Relaxed surfaces of NbY3N4 (Cmmm)

Miller indices refer to the conventional cell with roughly a = 9.5 Å, b = 6.7 Å, c = 3.3 Å. A slab's termination, or an adsorbate's site, needn't be the most stable one. Unless it was free, the lattice is the bulk crystal's, which may come from another functional.

A (021) slab (20 N, 5 Nb and 15 Y atoms), relaxed in r2SCAN:
40
Lattice="6.7003 0 0 0.0202 6.7003 0 0 0 24.9532" pbc="T T F"
Y 5.071 1.637 7.688
N 6.549 3.494 7.748
Y 1.652 5.066 7.688
N 3.514 6.538 7.748
N 0.038 0.037 7.789
Y 1.73 1.725 7.814
N 3.44 3.43 7.794
Nb 4.911 4.897 8.044
N 4.975 1.772 10.046
N 1.787 4.969 10.046
Y 0.035 0.035 10.113
Y 3.357 0.05 10.128
N 1.749 1.744 10.147
Y 0.06 3.357 10.128
Nb 3.391 3.381 10.058
N 5.027 5.012 10.066
N 3.308 3.298 12.411
N 0.126 0.126 12.542
N 3.325 0.098 12.477
Nb 1.717 1.712 12.477
Y 5.067 1.712 12.477
N 0.108 3.325 12.477
Y 1.727 5.062 12.477
Y 5.077 5.062 12.477
Y 3.374 0.066 14.825
N 1.684 1.679 14.806
Y 0.076 3.374 14.825
Y 3.398 3.388 14.84
Nb 0.042 0.042 14.895
N 5.159 1.651 14.908
N 5.127 5.111 14.887
N 1.666 5.154 14.908
Nb 5.243 5.227 16.909
Y 1.704 1.698 17.14
N 3.396 3.386 17.164
N 6.64 3.585 17.205
N 3.605 6.63 17.205
N 6.714 6.693 17.159
Y 5.063 1.786 17.265
Y 1.801 5.058 17.265

A (021) slab with N4NbY beyond the crystal's formula (40 N, 10 Nb and 28 Y atoms), relaxed in r2SCAN:
78
Lattice="6.7003 0 0 -0.0403 13.4005 0 0 0 24.9532" pbc="T T F"
N 3.402 0.102 7.748
Y 1.664 1.792 7.73
Y 4.946 4.983 7.715
N 3.614 7.022 7.739
Y 1.69 8.329 7.693
N 6.59 9.995 7.722
Y 4.974 11.724 7.722
N 6.629 0.055 7.836
N 6.366 3.061 7.769
N 6.456 6.977 7.839
Y 1.627 11.749 7.753
N 3.529 3.131 8.035
Nb 5.074 8.321 8.03
N 3.309 10.071 7.967
Nb 4.986 1.692 8.095
N 4.945 4.946 10.029
N 1.736 8.419 10.031
N 4.996 8.384 10.01
N 5.037 1.656 10.051
N 1.745 1.771 10.073
Y 0.047 3.373 10.106
Y 0.09 6.594 10.121
Y 3.325 6.644 10.073
Y 0.018 10.047 10.129
Nb 3.241 10.132 10.121
N 4.918 11.645 10.064
N 1.712 11.652 10.08
Nb 3.232 3.449 10.178
N 1.789 4.9 10.216
Y 0.026 13.335 10.172
Y 3.295 13.354 10.16
N 3.318 10.048 12.338
N 3.328 3.363 12.382
Y 5.035 8.321 12.449
Y 1.703 1.652 12.498
Y 5.059 1.656 12.504
N 0.071 3.365 12.488
Nb 1.697 4.989 12.477
Y 5.047 4.989 12.477
N 3.322 6.612 12.466
Y 1.69 8.325 12.456
N 0.039 10.041 12.465
Nb 1.676 11.689 12.477
Y 5.027 11.689 12.477
N 3.314 13.337 12.489
N 0.065 6.614 12.572
N 0.035 13.33 12.615
N 1.604 5.078 14.737
Y 3.303 3.383 14.832
Nb 0.162 6.529 14.775
Y 3.346 6.605 14.847
Y 0.058 10.024 14.793
Y 3.327 10.043 14.781
Nb 0.112 13.245 14.832
Y 3.335 13.331 14.824
N 1.657 1.558 14.923
N 5.098 1.593 14.943
Y 0.068 3.333 14.88
N 5.149 5.031 14.924
N 1.648 8.206 14.88
N 5.057 8.322 14.902
N 1.641 11.726 14.873
N 5.135 11.733 14.889
Nb 5.019 1.657 16.923
N 6.565 6.846 16.919
Nb 5.107 8.285 16.858
N 0.044 13.307 16.986
N 3.638 3.001 17.115
N 3.464 9.922 17.117
N 6.479 2.955 17.214
Y 5.147 4.995 17.238
N 3.728 6.916 17.185
Y 1.729 8.185 17.223
N -0.008 9.875 17.206
Y 1.726 11.629 17.2
Y 5.079 11.654 17.232
N 3.463 13.383 17.231
Y 1.703 1.648 17.26

A (021) slab with N4NbY beyond the crystal's formula (20 N, 5 Nb and 13 Y atoms), relaxed in r2SCAN:
38
Lattice="6.7003 0 0 0.0202 6.7003 0 0 0 24.9532" pbc="T T F"
Y 4.979 1.689 7.654
N 6.394 3.565 7.719
Y 1.704 4.974 7.654
N 3.584 6.383 7.719
N 6.501 6.482 7.85
Nb 5.119 5.103 8.033
N 3.433 3.423 8.103
Y 3.331 0.056 10.046
N 4.96 1.751 10.023
Y 0.066 3.331 10.046
Nb 3.28 3.271 10.002
N 1.766 4.955 10.023
N 5.059 5.044 10.045
Y 0.09 0.089 10.082
N 1.82 1.815 10.299
N 3.324 3.314 12.436
N 0.109 0.109 12.517
N 3.332 0.092 12.477
Nb 1.717 1.712 12.477
Y 5.067 1.712 12.477
N 0.102 3.331 12.477
Y 1.727 5.062 12.477
Y 5.077 5.062 12.477
N 1.614 1.609 14.654
Y 3.367 0.092 14.907
N 5.174 1.673 14.93
Y 3.344 3.334 14.871
Y 0.103 3.367 14.907
N 5.095 5.08 14.908
N 1.688 5.169 14.93
Nb 0.153 0.153 14.951
N 0 0 16.851
Nb 5.035 5.02 16.92
N 3.653 3.642 17.103
N 6.57 3.74 17.234
N 3.76 6.558 17.234
Y 5.155 1.734 17.299
Y 1.75 5.15 17.299
